Relaxed surfaces of WS4Na (P1)

Miller indices refer to the conventional cell with roughly a = 6.3 Å, b = 5.5 Å, c = 14.8 Å, alpha = 90.9°, beta = 93.9°, gamma = 90.1°. A slab's termination, or an adsorbate's site, needn't be the most stable one. Unless it was free, the lattice is the bulk crystal's, which may come from another functional.

A (001) slab (4 Na, 16 S and 4 W atoms), relaxed in r2SCAN+rVV10 with the first 5 atoms held:
24
Lattice="5.4721 0 0 -0.0067 6.3116 0 0 0 26.5493" pbc="T T F"
S 2.134 0.351 13.65
S 0.115 6.243 13.627
Na 2.497 3.61 13.724
S 5.224 4.232 14.06
S 2.621 1.306 15.444
S 3.642 0 7.408
S 0.902 1.579 7.408
S 3.637 3.153 7.411
S 0.899 4.734 7.408
W 5.466 0.001 8.976
W 2.724 1.575 8.977
W 5.461 3.156 8.977
W 2.724 4.733 8.973
S 0.899 1.581 10.543
S 3.633 3.153 10.548
S 0.903 4.734 10.545
S 3.638 6.308 10.54
Na 0.026 2.25 16.07
Na 4.286 5.489 16.486
S 2.128 3.887 17.209
S 5.065 0.986 18.546
Na 2.325 1.504 18.69
S 1.83 4.814 19.059
S 5.345 5.351 19.274

A (001) slab (4 Na, 16 S and 4 W atoms), relaxed in r2SCAN+rVV10 with the first 5 atoms held:
24
Lattice="5.4721 0 0 -0.0067 6.3116 0 0 0 26.4797" pbc="T T F"
S 2.493 4.855 10.959
S 5.36 2.008 12.361
Na 2.624 2.602 12.666
S 2.148 5.83 12.77
S 0.168 0.016 12.922
S 0.355 0.989 7.272
S 2.347 1.423 7.341
Na 2.697 4.785 7.754
S 5.433 5.327 7.872
S 2.822 2.322 9.178
Na 0.264 3.339 9.881
Na 4.523 0.302 10.22
S 0.917 1.574 15.941
S 3.645 3.152 15.935
S 0.907 4.725 15.942
S 3.647 6.31 15.942
W 2.737 1.573 17.511
W 0 3.15 17.508
W 2.732 4.731 17.507
W -0.002 6.305 17.507
S 0.913 1.573 19.077
S 3.647 3.153 19.073
S 0.91 4.728 19.076
S 3.645 6.306 19.075
